Relaxed structures: Pm-3m SmRh(100) on Fd-3m ZrMo2(100)

5 cells of SmRh(100) on 2 of ZrMo2(100), with [02-1] along [001]; the film is strained by −2.2% and −2.2% in the plane and +2.1% along its normal. The learned potential PET-MAD placed the film on the substrate, for up to three pairs of terminations. DFT then relaxed up to 6 Å on each side of the interface, with the rest of the substrate held and the rest of the film rigid, and the same atoms of each slab alone.

The interface (28 Mo, 20 Rh, 20 Sm and 14 Zr atoms), relaxed in r2SCAN+rVV10:
82
Lattice="5.3648 5.3648 0 -5.3648 5.3648 0 0 0 38.4" pbc="T T F"
Mo -2.675 4.184 6.617
Mo 2.69 4.184 6.617
Mo -2.682 6.521 6.614
Mo 2.683 6.521 6.614
Zr -5.359 5.365 7.435
Zr 0.006 5.365 7.435
Mo -1.332 2.683 8.308
Mo 1.35 2.686 8.308
Mo -1.332 8.048 8.308
Mo 1.35 8.051 8.308
Zr -2.676 5.366 9.308
Zr 2.689 5.366 9.308
Mo 0.004 1.341 10.191
Mo 0.004 4.02 10.196
Mo 0.004 6.706 10.191
Mo 0.004 9.385 10.196
Zr -2.68 2.683 11.154
Zr -2.68 8.047 11.154
Mo -4.024 5.365 12.103
Mo -1.341 5.365 12.103
Mo 1.341 5.365 12.103
Mo 4.024 5.365 12.103
Zr 0 2.682 13.051
Zr 0 8.047 13.051
Mo -2.679 4.019 13.988
Mo 2.675 4.023 13.997
Mo -2.688 6.719 13.995
Mo 2.69 6.702 14
Zr 0.011 5.366 14.95
Zr 5.355 5.366 14.961
Mo -1.331 2.676 15.875
Mo 1.336 2.67 15.887
Mo 1.364 8.046 15.868
Mo -1.367 8.056 15.875
Zr -2.686 5.364 16.793
Zr 2.692 5.369 16.89
Mo 0.038 4.012 17.743
Mo 0.001 1.332 17.839
Mo 0.047 6.759 17.754
Mo -0.084 9.34 17.763
Zr -2.651 2.705 18.675
Zr -2.725 8.002 18.709
Rh -1.431 5.481 19.302
Rh -3.922 5.052 19.382
Rh 4.03 5.336 19.628
Rh 1.305 5.48 19.564
Rh -0.114 2.864 20.126
Sm -0.061 8.185 21.133
Sm 2.12 3.96 21.803
Sm -4.397 6.096 21.813
Sm 3.076 7.138 21.804
Sm -1.159 5.021 21.924
Rh -0.099 2.851 23.494
Rh -3.397 3.882 23.507
Rh 4.25 4.982 23.457
Rh 0.97 6.128 23.51
Rh -2.178 7.232 23.503
Sm 2.053 3.941 25.257
Sm -1.166 5.014 25.257
Sm -4.385 6.087 25.257
Sm 3.126 7.16 25.257
Sm -0.093 8.233 25.257
Rh -0.093 2.868 27.027
Rh -3.312 3.941 27.027
Rh 4.199 5.014 27.027
Rh 0.98 6.087 27.027
Rh -2.239 7.16 27.027
Sm 2.056 3.941 28.688
Sm -1.163 5.014 28.688
Sm -4.382 6.087 28.688
Sm 3.129 7.16 28.688
Sm -0.09 8.233 28.688
Rh -0.094 2.865 30.489
Rh -3.313 3.937 30.489
Rh 4.198 5.01 30.489
Rh 0.979 6.083 30.489
Rh -2.24 7.156 30.489
Sm 2.058 3.938 32.051
Sm -1.161 5.011 32.051
Sm -4.38 6.084 32.051
Sm 3.131 7.157 32.051
Sm -0.088 8.23 32.051

The strained slab of Pm-3m SmRh(100) alone (20 Rh and 20 Sm atoms), relaxed in r2SCAN+rVV10:
40
Lattice="5.3648 5.3648 0 -5.3648 5.3648 0 0 0 25.6" pbc="T T F"
Rh -0.076 2.861 6.926
Rh -3.295 3.934 6.926
Rh 4.216 5.007 6.926
Rh 0.997 6.08 6.926
Rh -2.222 7.153 6.926
Sm 2.07 3.935 8.253
Sm -1.149 5.008 8.253
Sm -4.368 6.08 8.253
Sm 3.143 7.154 8.253
Sm -0.076 8.226 8.253
Rh -0.076 2.862 10.053
Rh -3.294 3.935 10.053
Rh 4.216 5.008 10.053
Rh 0.997 6.081 10.053
Rh -2.222 7.154 10.053
Sm 2.071 3.936 11.76
Sm -1.148 5.009 11.76
Sm -4.367 6.082 11.76
Sm 3.144 7.155 11.76
Sm -0.075 8.228 11.76
Rh -0.075 2.863 13.53
Rh -3.294 3.936 13.53
Rh 4.216 5.009 13.53
Rh 0.998 6.082 13.53
Rh -2.221 7.155 13.53
Sm 2.074 3.936 15.191
Sm -1.145 5.009 15.191
Sm -4.364 6.082 15.191
Sm 3.147 7.155 15.191
Sm -0.072 8.228 15.191
Rh -0.076 2.859 16.992
Rh -3.295 3.932 16.992
Rh 4.216 5.005 16.992
Rh 0.997 6.078 16.992
Rh -2.222 7.151 16.992
Sm 2.075 3.933 18.555
Sm -1.144 5.006 18.555
Sm -4.363 6.079 18.555
Sm 3.148 7.152 18.555
Sm -0.071 8.225 18.555

The interface (28 Mo, 20 Rh, 20 Sm and 14 Zr atoms), relaxed in r2SCAN+rVV10:
82
Lattice="5.3648 5.3648 0 -5.3648 5.3648 0 0 0 38.4" pbc="T T F"
Zr 0.044 2.687 6.562
Zr 0.044 8.051 6.562
Mo -2.663 4.118 7.329
Mo 2.701 4.118 7.329
Mo -2.675 6.612 7.329
Mo 2.69 6.612 7.329
Zr -5.351 5.365 8.213
Zr 0.014 5.365 8.213
Mo -1.334 2.682 9.133
Mo 1.35 2.682 9.145
Mo -1.334 8.047 9.133
Mo 1.35 8.047 9.145
Zr -2.677 5.365 10.074
Zr 2.687 5.365 10.074
Mo 0.001 1.332 11.004
Mo 0.001 4.025 11.003
Mo 0.001 6.697 11.004
Mo 0.001 9.39 11.003
Zr -2.682 2.682 11.954
Zr 2.682 2.682 11.954
Mo -4.024 5.365 12.902
Mo -1.341 5.365 12.902
Mo 1.341 5.365 12.902
Mo 4.024 5.365 12.902
Zr 0 2.683 13.846
Zr 0 8.047 13.833
Mo -2.679 4.023 14.784
Mo 2.678 4.026 14.808
Mo -2.687 6.708 14.785
Mo 2.685 6.705 14.808
Zr -5.346 5.352 15.754
Zr -0.021 5.38 15.754
Mo 1.329 8.038 16.626
Mo -1.332 8.06 16.627
Mo -1.331 2.662 16.664
Mo 1.329 2.706 16.663
Zr -2.684 5.367 17.746
Zr 2.681 5.367 17.775
Mo 0.12 1.232 18.459
Mo -0.123 4.138 18.459
Mo -0.155 6.715 18.567
Mo 0.151 9.385 18.567
Rh 2.623 8.028 18.996
Rh -2.627 8.074 18.995
Rh 4.084 5.162 20.25
Rh 1.275 5.578 20.25
Rh -0.004 2.686 20.578
Sm -1.148 4.904 21.624
Sm -4.226 5.836 21.628
Sm -0.004 8.053 21.649
Sm 2.242 3.649 21.933
Sm 3.114 7.091 21.933
Rh 4.362 4.87 23.494
Rh 0.993 5.871 23.493
Rh -0.005 2.689 23.558
Rh -3.281 3.81 23.554
Rh -2.092 6.932 23.554
Sm 2.141 3.762 25.28
Sm -1.078 4.835 25.28
Sm -4.296 5.907 25.28
Sm 3.214 6.98 25.28
Sm -0.005 8.053 25.28
Rh -0.005 2.689 27.05
Rh -3.224 3.761 27.05
Rh 4.287 4.835 27.05
Rh 1.068 5.907 27.05
Rh -2.15 6.98 27.05
Sm 2.144 3.762 28.71
Sm -1.074 4.835 28.71
Sm -4.293 5.908 28.71
Sm 3.217 6.981 28.71
Sm -0.002 8.054 28.71
Rh -0.005 2.685 30.512
Rh -3.224 3.758 30.512
Rh 4.286 4.831 30.512
Rh 1.067 5.904 30.512
Rh -2.151 6.977 30.512
Sm 2.146 3.758 32.074
Sm -1.073 4.831 32.074
Sm -4.292 5.904 32.074
Sm 3.219 6.977 32.074
Sm 0 8.05 32.074
